Relaxed surfaces of Hf3As2Sb (P63/mmc)

Miller indices refer to the conventional cell with roughly a = 3.9 Å, c = 19.6 Å. A slab's termination, or an adsorbate's site, needn't be the most stable one. Unless it was free, the lattice is the bulk crystal's, which may come from another functional.

A (10-10) slab (16 As, 24 Hf and 8 Sb atoms), relaxed in r2SCAN:
48
Lattice="3.8996 0 0 0 19.148 0 0 0 31.8859" pbc="T T F"
Sb 0 14.361 7.611
Hf 1.95 12.679 9.049
Hf 1.95 16.043 9.049
As 0 11.007 9.729
As 0 17.715 9.729
Hf 1.95 9.848 11.239
Hf 1.95 18.874 11.239
Sb 1.95 14.361 11.264
As 0 1.58 11.65
As 0 7.994 11.65
Hf 0 12.393 12.139
Hf 0 16.329 12.139
Hf 1.95 2.669 13.055
Hf 1.95 6.905 13.055
As 1.95 11.237 13.487
As 1.95 17.485 13.487
Sb 0 4.787 13.706
Hf 0 0.119 14.032
Hf 0 9.455 14.032
Sb 0 14.361 14.416
As 1.95 1.414 15.393
As 1.95 8.16 15.393
Hf 1.95 12.665 15.783
Hf 1.95 16.057 15.783
Hf 0 3.091 16.103
Hf 0 6.483 16.103
As 0 10.988 16.492
As 0 17.734 16.492
Sb 1.95 4.787 17.47
Hf 1.95 9.693 17.854
Hf 1.95 19.029 17.854
Sb 1.95 14.361 18.18
As 0 1.663 18.398
As 0 7.911 18.398
Hf 0 12.243 18.831
Hf 0 16.479 18.831
Hf 1.95 2.819 19.747
Hf 1.95 6.755 19.747
As 1.95 11.154 20.236
As 1.95 17.568 20.236
Hf 0 0.274 20.647
Sb 0 4.787 20.622
Hf 0 9.3 20.647
As 1.95 1.433 22.157
As 1.95 8.141 22.157
Hf 0 3.105 22.837
Hf 0 6.469 22.837
Sb 1.95 4.787 24.275

A (10-11) slab (16 As, 24 Hf and 8 Sb atoms), relaxed in r2SCAN with the first 29 atoms held:
48
Lattice="3.8996 0 0 1.9498 19.4435 0 0 0 31.8613" pbc="T T F"
Hf 3.9 8.255 11.889
As 1.95 16.396 12.182
As 1.95 6.576 12.736
Sb 3.9 12.97 12.721
Hf 3.9 1.323 12.953
Hf 1.95 10.947 13.507
Hf 3.9 4.977 13.597
Hf 3.9 17.684 13.552
Hf 1.95 14.601 14.152
Sb 1.95 2.954 14.384
As 3.9 9.348 14.368
As 1.95 18.972 14.923
Hf 1.95 7.669 15.215
As 3.9 15.809 15.508
Sb 1.95 12.383 16.047
As 3.9 5.989 16.062
Hf 1.95 0.736 16.279
Hf 3.9 10.36 16.833
Hf 1.95 4.39 16.923
Hf 1.95 17.097 16.878
Hf 3.9 14.014 17.478
Sb 3.9 2.368 17.71
As 1.95 8.761 17.694
As 3.9 18.385 18.248
Hf 3.9 7.082 18.541
As 1.95 15.222 18.834
As 1.95 5.403 19.388
Sb 3.9 11.796 19.372
Hf 3.9 0.15 19.605
Hf 1.95 15.884 8.302
As 3.9 17.529 8.771
Sb 1.95 13.257 9.136
Hf 3.9 11.454 10.445
Hf 1.95 18.269 10.477
Hf 3.9 15.204 10.563
As 1.95 9.729 10.824
As 1.95 0.381 11.5
Hf 1.95 9.729 20.048
Hf 3.9 16.682 20.086
Hf 3.9 3.923 20.302
Sb 1.95 1.86 20.852
As 3.9 8.283 21.165
Hf 1.95 6.418 21.704
As 1.95 17.673 21.687
Hf 3.9 19.22 22.676
As 3.9 4.971 22.914
Hf 1.95 3.168 23.3
Sb 3.9 1.223 24.361

A (10-12) slab (16 As, 24 Hf and 8 Sb atoms), relaxed in r2SCAN with the first 30 atoms held:
48
Lattice="3.8996 0 0 0 20.3043 0 0 0 30.7515" pbc="T T F"
Hf 0 3.268 11.746
Sb 1.95 1.144 12.191
Sb 0 11.296 12.191
As 1.95 14.764 12.221
As 0 17.98 12.161
Hf 1.95 9.172 12.635
As 0 7.454 13.223
Hf 1.95 18.95 13.697
Hf 1.95 5.658 13.783
Hf 0 15.811 13.783
Hf 1.95 12.671 13.87
As 0 3.863 14.344
Hf 1.95 2.145 14.931
As 1.95 16.857 15.346
Sb 0 0.021 15.376
Sb 1.95 10.173 15.376
As 0 13.641 15.405
Hf 0 8.049 15.82
As 1.95 6.33 16.408
Hf 0 17.826 16.882
Hf 0 4.535 16.968
Hf 1.95 14.687 16.968
Hf 0 11.548 17.055
As 1.95 2.74 17.529
Hf 0 1.021 18.116
As 0 15.734 18.531
Sb 0 9.049 18.561
As 1.95 12.517 18.59
Sb 1.95 19.202 18.561
Hf 1.95 6.925 19.005
Hf 1.95 14.78 8.263
Sb 1.95 12.07 8.7
As 0 16.348 8.96
Hf 0 10.098 9.733
As 1.95 8.343 9.868
Hf 0 13.789 10.397
Hf 1.95 16.811 10.75
Hf 0 6.762 10.807
As 1.95 4.871 10.964
As 0 5.323 19.788
Hf 1.95 3.431 19.944
Hf 0 13.686 20.002
Hf 1.95 16.708 20.354
As 0 1.85 20.883
Hf 1.95 0.095 21.018
As 1.95 14.15 21.792
Sb 0 18.428 22.052
Hf 0 15.718 22.488

A (20-21) slab (28 As, 42 Hf and 14 Sb atoms), relaxed in r2SCAN with the first 55 atoms held:
84
Lattice="3.8996 0 0 1.9498 38.4445 0 0 0 31.3773" pbc="T T F"
As 3.9 26.715 11.83
As 1.95 17.079 12.111
Hf 3.9 31.136 12.22
Hf 3.9 8.944 12.523
Hf 1.95 21.5 12.501
Hf 3.9 34.832 12.546
Hf 1.95 25.196 12.827
As 1.95 0.809 12.936
Sb 3.9 13.712 12.944
As 1.95 29.617 13.216
Hf 3.9 18.481 13.364
As 1.95 7.344 13.512
Sb 3.9 23.249 13.785
As 1.95 36.153 13.793
Hf 1.95 11.765 13.902
Hf 3.9 2.129 14.183
Hf 1.95 15.461 14.228
Hf 3.9 28.018 14.205
Hf 3.9 5.825 14.509
As 1.95 19.883 14.618
Sb 3.9 32.786 14.626
As 3.9 10.247 14.898
Hf 3.9 37.555 15.046
As 1.95 26.418 15.194
Sb 1.95 3.878 15.467
As 3.9 16.782 15.475
Hf 1.95 30.839 15.584
Hf 1.95 8.647 15.887
Hf 3.9 21.203 15.865
Hf 1.95 34.535 15.91
Hf 3.9 24.899 16.191
As 3.9 0.512 16.3
Sb 1.95 13.415 16.308
As 3.9 29.321 16.581
Hf 1.95 18.184 16.729
As 3.9 7.047 16.877
Sb 1.95 22.952 17.149
As 3.9 35.856 17.157
Hf 3.9 11.468 17.266
Hf 1.95 1.833 17.547
Hf 3.9 15.165 17.592
Hf 1.95 27.721 17.57
Hf 1.95 5.529 17.873
As 3.9 19.586 17.982
Sb 1.95 32.489 17.99
As 1.95 9.95 18.263
Hf 1.95 37.258 18.411
As 3.9 26.121 18.559
Sb 3.9 3.582 18.831
As 1.95 16.485 18.839
Hf 3.9 30.542 18.948
Hf 1.95 20.907 19.229
Hf 3.9 8.35 19.252
Hf 1.95 24.603 19.555
As 1.95 0.215 19.664
Sb 3.9 33.382 7.859
Hf 1.95 16.237 8.285
As 3.9 17.917 8.609
Hf 1.95 31.548 9.11
Sb 1.95 13.692 9.338
Hf 1.95 34.966 9.411
As 3.9 29.816 9.708
Hf 1.95 18.793 10.244
As 3.9 36.569 10.306
Hf 3.9 15.756 10.599
Hf 3.9 12.021 10.805
Hf 1.95 28.446 11.004
As 3.9 20.426 11.142
As 1.95 10.324 11.332
Sb 1.95 33.068 11.424
Hf 1.95 37.698 11.817
Hf 3.9 18.056 19.965
As 1.95 29.135 20.109
As 1.95 6.884 20.445
Sb 3.9 22.671 20.352
Hf 3.9 1.685 20.78
Hf 3.9 27.312 20.775
Hf 3.9 5.154 21.072
As 1.95 19.163 21.477
As 1.95 25.935 22.064
Sb 1.95 3.286 22.315
Hf 3.9 20.766 22.353
Hf 3.9 24.199 22.66
Sb 1.95 22.366 23.902
